Relaxed structures from a DFT study of Al(NMe2)3 adsorbed on Ru(0001), with a quarter layer of O in hcp hollows (2×2)

They can include metastable forms and reference structures, such as a clean host or a free molecule. Learned potentials proposed many of the starting structures, and made any amorphous part.

A slab (AlC6H18N3O4Ru64), relaxed in r2SCAN+rVV10 with the first 32 atoms held:
96
Lattice="10.788 0 0 -5.394 9.3427 0 0 0 31" pbc="T T F"
Ru 0 1.557 5
Ru 2.697 1.557 5
Ru 5.394 1.557 5
Ru 8.091 1.557 5
Ru -1.349 3.893 5
Ru 1.349 3.893 5
Ru 4.045 3.893 5
Ru 6.743 3.893 5
Ru -2.697 6.229 5
Ru 0 6.229 5
Ru 2.697 6.229 5
Ru 5.394 6.229 5
Ru -4.045 8.564 5
Ru -1.349 8.564 5
Ru 1.349 8.564 5
Ru 4.045 8.564 5
Ru 1.349 0.779 7.126
Ru 4.045 0.779 7.126
Ru 6.743 0.779 7.126
Ru 9.44 0.779 7.126
Ru 0 3.114 7.126
Ru 2.697 3.114 7.126
Ru 5.394 3.114 7.126
Ru 8.091 3.114 7.126
Ru -1.349 5.45 7.126
Ru 1.349 5.45 7.126
Ru 4.045 5.45 7.126
Ru 6.743 5.45 7.126
Ru -2.697 7.786 7.126
Ru 0 7.786 7.126
Ru 2.697 7.786 7.126
Ru 5.394 7.786 7.126
Ru 0.006 1.553 9.215
Ru 5.402 1.552 9.214
Ru -2.69 6.225 9.214
Ru 2.704 6.226 9.214
Ru 2.7 1.53 9.277
Ru 8.095 1.528 9.28
Ru -1.317 3.902 9.26
Ru 1.328 3.907 9.273
Ru 4.073 3.901 9.277
Ru 6.718 3.903 9.26
Ru 0.008 6.2 9.263
Ru 5.396 6.197 9.26
Ru -4.019 8.578 9.263
Ru -1.372 8.582 9.258
Ru 1.376 8.575 9.28
Ru 4.022 8.578 9.276
Ru 2.697 3.115 11.273
Ru 8.088 3.127 11.287
Ru -1.262 5.4 11.336
Ru 6.667 5.404 11.331
Ru -0.008 7.776 11.288
Ru 5.406 7.783 11.287
Ru -2.695 7.875 11.332
Ru 1.436 0.737 11.366
Ru 3.967 0.74 11.355
Ru 6.826 0.73 11.364
Ru 9.365 0.736 11.361
Ru 0.007 3.203 11.354
Ru 5.387 3.201 11.365
Ru 1.276 5.4 11.363
Ru 4.127 5.396 11.356
Ru 2.7 7.872 11.361
O 5.393 1.549 12.499
O 0.007 1.565 12.498
O 2.711 6.219 12.498
O -2.691 6.225 12.604
H 7.835 3.166 13.187
H 0.083 7.541 13.188
H 5.561 7.984 13.187
H -1.431 3.624 14.068
H 5.203 6.433 14.064
H -1.074 8.631 14.069
C 8.3 3.433 14.249
C 5.563 7.445 14.246
C -0.38 7.81 14.25
Al -2.697 6.23 14.419
H 1.893 0.194 14.462
H 5.628 3.881 14.469
H 0.569 5.272 14.479
H 8.172 2.471 14.762
N -3.962 7.499 14.848
H 4.793 8.033 14.763
H 0.518 8.179 14.763
N 7.624 4.501 14.852
N -0.968 6.692 14.854
C 6.294 4.141 15.31
C 0.007 5.72 15.317
C -3.609 8.831 15.304
H -0.49 4.918 15.863
H 5.845 4.972 15.857
H -2.666 8.805 15.852
H 6.331 3.271 15.976
H 0.74 6.189 15.985
H -4.383 9.235 15.969

A slab (AlC6H18N3O4Ru64), relaxed in r2SCAN+rVV10 with the first 32 atoms held:
96
Lattice="10.788 0 0 -5.394 9.3427 0 0 0 31" pbc="T T F"
Ru 0 1.557 5
Ru 2.697 1.557 5
Ru 5.394 1.557 5
Ru 8.091 1.557 5
Ru -1.349 3.893 5
Ru 1.349 3.893 5
Ru 4.045 3.893 5
Ru 6.743 3.893 5
Ru -2.697 6.229 5
Ru 0 6.229 5
Ru 2.697 6.229 5
Ru 5.394 6.229 5
Ru -4.045 8.564 5
Ru -1.349 8.564 5
Ru 1.349 8.564 5
Ru 4.045 8.564 5
Ru 1.349 0.779 7.126
Ru 4.045 0.779 7.126
Ru 6.743 0.779 7.126
Ru 9.44 0.779 7.126
Ru 0 3.114 7.126
Ru 2.697 3.114 7.126
Ru 5.394 3.114 7.126
Ru 8.091 3.114 7.126
Ru -1.349 5.45 7.126
Ru 1.349 5.45 7.126
Ru 4.045 5.45 7.126
Ru 6.743 5.45 7.126
Ru -2.697 7.786 7.126
Ru 0 7.786 7.126
Ru 2.697 7.786 7.126
Ru 5.394 7.786 7.126
Ru 5.394 1.548 9.22
Ru 0.019 1.551 9.23
Ru -1.333 3.917 9.244
Ru -2.688 6.229 9.211
Ru 2.707 6.223 9.213
Ru -1.368 8.585 9.243
Ru 2.689 1.546 9.29
Ru 8.091 1.532 9.25
Ru 1.348 3.901 9.27
Ru 4.048 3.888 9.304
Ru 6.714 3.906 9.264
Ru 0.006 6.202 9.257
Ru 5.393 6.196 9.277
Ru -4.021 8.583 9.259
Ru 1.383 8.581 9.26
Ru 4.033 8.581 9.255
Ru 8.095 3.112 11.249
Ru 0.014 7.787 11.248
Ru 4.006 0.718 11.334
Ru 9.363 0.759 11.332
Ru -0.024 3.23 11.302
Ru 1.274 5.432 11.343
Ru -2.662 7.815 11.297
Ru 5.396 7.779 11.275
Ru 2.711 7.893 11.339
Ru 6.847 0.725 11.357
Ru 2.65 3.111 11.428
Ru 5.402 3.189 11.363
Ru -1.258 5.395 11.35
Ru 4.142 5.395 11.361
Ru 6.669 5.393 11.354
Ru 1.468 0.64 11.513
O 5.43 1.525 12.489
O -2.681 6.202 12.499
O 2.73 6.274 12.457
O -0.088 1.697 12.626
H 6.088 7.495 13.478
N 1.625 0.069 13.702
N 2.322 3.14 13.769
H 4.96 8.862 13.802
H 0.794 4.636 13.871
H 3.726 0.166 13.98
C -4.841 8.453 14.026
Al 0.986 1.814 14.056
H 4.13 2.068 14.126
H -2.342 7.881 14.091
H 2.426 5.214 14.243
H 4.262 3.812 14.281
C -2.525 8.934 14.325
C 1.741 4.376 14.356
H 8.959 1.674 14.523
C 3.608 2.953 14.469
H 5.962 8.193 15.092
H 1.542 4.227 15.423
H -2.6 9.03 15.417
C 9.336 1.869 15.531
N -0.009 1.982 15.536
H 3.454 2.887 15.556
H 8.853 2.792 15.887
H 8.987 1.051 16.182
C 0.5 2.246 16.859
H 1.593 2.297 16.863
H 0.125 3.198 17.27
H 0.211 1.458 17.573

A slab (AlC6H18N3O4Ru64), relaxed in rev-vdW-DF2 with the first 32 atoms held:
96
Lattice="10.8452 0 0 -5.4226 9.3922 0 0 0 31.1643" pbc="T T F"
Ru 0 1.565 5.027
Ru 2.711 1.565 5.027
Ru 5.423 1.565 5.027
Ru 8.134 1.565 5.027
Ru -1.356 3.914 5.027
Ru 1.356 3.914 5.027
Ru 4.066 3.914 5.027
Ru 6.779 3.914 5.027
Ru -2.711 6.262 5.027
Ru 0 6.262 5.027
Ru 2.711 6.262 5.027
Ru 5.423 6.262 5.027
Ru -4.066 8.609 5.027
Ru -1.356 8.609 5.027
Ru 1.356 8.609 5.027
Ru 4.066 8.609 5.027
Ru 1.356 0.783 7.164
Ru 4.066 0.783 7.164
Ru 6.779 0.783 7.164
Ru 9.49 0.783 7.164
Ru 0 3.131 7.164
Ru 2.711 3.131 7.164
Ru 5.423 3.131 7.164
Ru 8.134 3.131 7.164
Ru -1.356 5.479 7.164
Ru 1.356 5.479 7.164
Ru 4.066 5.479 7.164
Ru 6.779 5.479 7.164
Ru -2.711 7.827 7.164
Ru 0 7.827 7.164
Ru 2.711 7.827 7.164
Ru 5.423 7.827 7.164
Ru 2.713 1.539 9.323
Ru 8.137 1.538 9.326
Ru 0.006 1.562 9.265
Ru 5.43 1.561 9.265
Ru -1.326 3.923 9.308
Ru 1.335 3.927 9.319
Ru 4.093 3.922 9.323
Ru 6.755 3.924 9.308
Ru 0.007 6.234 9.31
Ru 5.424 6.231 9.308
Ru -2.705 6.258 9.263
Ru 2.718 6.259 9.265
Ru -4.042 8.623 9.311
Ru -1.378 8.626 9.306
Ru 1.382 8.621 9.326
Ru 4.045 8.623 9.323
Ru 2.711 3.131 11.334
Ru 8.131 3.143 11.348
Ru -0.008 7.818 11.348
Ru 5.434 7.824 11.348
Ru 1.441 0.742 11.425
Ru 3.99 0.747 11.415
Ru 6.86 0.735 11.424
Ru 9.417 0.742 11.42
Ru 0.007 3.217 11.414
Ru 5.415 3.214 11.424
Ru -1.276 5.434 11.396
Ru 1.286 5.431 11.422
Ru 4.146 5.425 11.416
Ru 6.71 5.438 11.392
Ru -2.711 7.907 11.392
Ru 2.714 7.91 11.42
O 0.007 1.572 12.567
O 5.422 1.558 12.568
O 2.725 6.252 12.567
O -2.704 6.258 12.687
H 7.929 3.196 13.271
H 0.048 7.619 13.27
H 5.579 7.972 13.272
H -1.41 3.648 14.189
H 5.222 6.441 14.192
H -1.096 8.697 14.19
C 8.368 3.454 14.358
C 5.586 7.463 14.358
C -0.394 7.871 14.357
Al -2.708 6.263 14.516
H 1.88 0.192 14.598
H 5.674 3.881 14.612
H 0.586 5.324 14.608
H 8.23 2.482 14.866
H 4.814 8.068 14.868
H 0.517 8.237 14.864
N 7.682 4.52 14.959
N -0.973 6.742 14.959
N -3.991 7.527 14.957
C 6.357 4.154 15.444
C 0.008 5.778 15.442
C -3.645 8.86 15.435
H -0.492 4.972 15.996
H 5.91 4.991 15.998
H -2.697 8.832 15.988
H 6.415 3.282 16.121
H 0.735 6.264 16.117
H -4.429 9.249 16.11

A slab (AlC6H18N3O4Ru64), relaxed in vdW-DF2 with the first 32 atoms held:
96
Lattice="11.1785 0 0 -5.5893 9.6809 0 0 0 32.1222" pbc="T T F"
Ru 0 1.613 5.181
Ru 2.795 1.613 5.181
Ru 5.589 1.613 5.181
Ru 8.384 1.613 5.181
Ru -1.398 4.034 5.181
Ru 1.398 4.034 5.181
Ru 4.191 4.034 5.181
Ru 6.987 4.034 5.181
Ru -2.795 6.455 5.181
Ru 0 6.455 5.181
Ru 2.795 6.455 5.181
Ru 5.589 6.455 5.181
Ru -4.191 8.874 5.181
Ru -1.398 8.874 5.181
Ru 1.398 8.874 5.181
Ru 4.191 8.874 5.181
Ru 1.398 0.807 7.384
Ru 4.191 0.807 7.384
Ru 6.987 0.807 7.384
Ru 9.782 0.807 7.384
Ru 0 3.227 7.384
Ru 2.795 3.227 7.384
Ru 5.589 3.227 7.384
Ru 8.384 3.227 7.384
Ru -1.398 5.647 7.384
Ru 1.398 5.647 7.384
Ru 4.191 5.647 7.384
Ru 6.987 5.647 7.384
Ru -2.795 8.068 7.384
Ru 0 8.068 7.384
Ru 2.795 8.068 7.384
Ru 5.589 8.068 7.384
Ru 0.005 1.61 9.541
Ru 5.596 1.609 9.54
Ru -2.789 6.451 9.545
Ru 2.801 6.452 9.541
Ru 2.797 1.581 9.612
Ru 8.386 1.582 9.617
Ru -1.365 4.046 9.598
Ru 4.223 4.045 9.612
Ru 6.959 4.047 9.596
Ru 1.371 4.051 9.607
Ru 0.006 6.423 9.6
Ru 5.591 6.42 9.598
Ru -4.164 8.889 9.6
Ru -1.424 8.892 9.595
Ru 1.427 8.887 9.617
Ru 4.166 8.891 9.612
Ru 2.794 3.228 11.672
Ru 8.382 3.24 11.689
Ru 6.904 5.596 11.747
Ru -0.01 8.06 11.689
Ru 5.599 8.064 11.689
Ru -2.796 8.165 11.748
Ru 1.498 0.756 11.78
Ru 4.1 0.762 11.769
Ru 7.082 0.75 11.778
Ru 9.695 0.758 11.773
Ru 0.006 3.33 11.768
Ru 5.583 3.328 11.777
Ru -1.301 5.595 11.753
Ru 1.311 5.592 11.776
Ru 4.287 5.584 11.771
Ru 2.797 8.167 11.773
O 0.012 1.62 12.904
O 5.587 1.608 12.906
O 2.807 6.441 12.904
O -2.788 6.45 13.071
H 8.278 3.333 13.766
H -0.04 7.924 13.766
H 5.734 8.105 13.765
H -1.451 3.8 14.704
H 5.417 6.614 14.701
H -1.17 8.944 14.704
C 8.664 3.603 14.834
C 5.776 7.635 14.832
C -0.466 8.123 14.834
Al -2.793 6.453 14.929
H 1.871 0.115 15.129
H 5.951 3.984 15.133
H 0.564 5.585 15.134
H 8.531 2.664 15.385
N 7.955 4.701 15.406
N -1.062 6.959 15.406
N -4.097 7.701 15.403
H 5.028 8.218 15.384
H 0.413 8.478 15.386
C 6.633 4.316 15.933
C -0.066 6.008 15.933
C -3.772 9.039 15.929
H -0.567 5.189 16.45
H -2.812 9.015 16.447
H 6.176 5.159 16.451
H 6.729 3.487 16.645
H 0.602 6.505 16.647
H -4.537 9.371 16.642
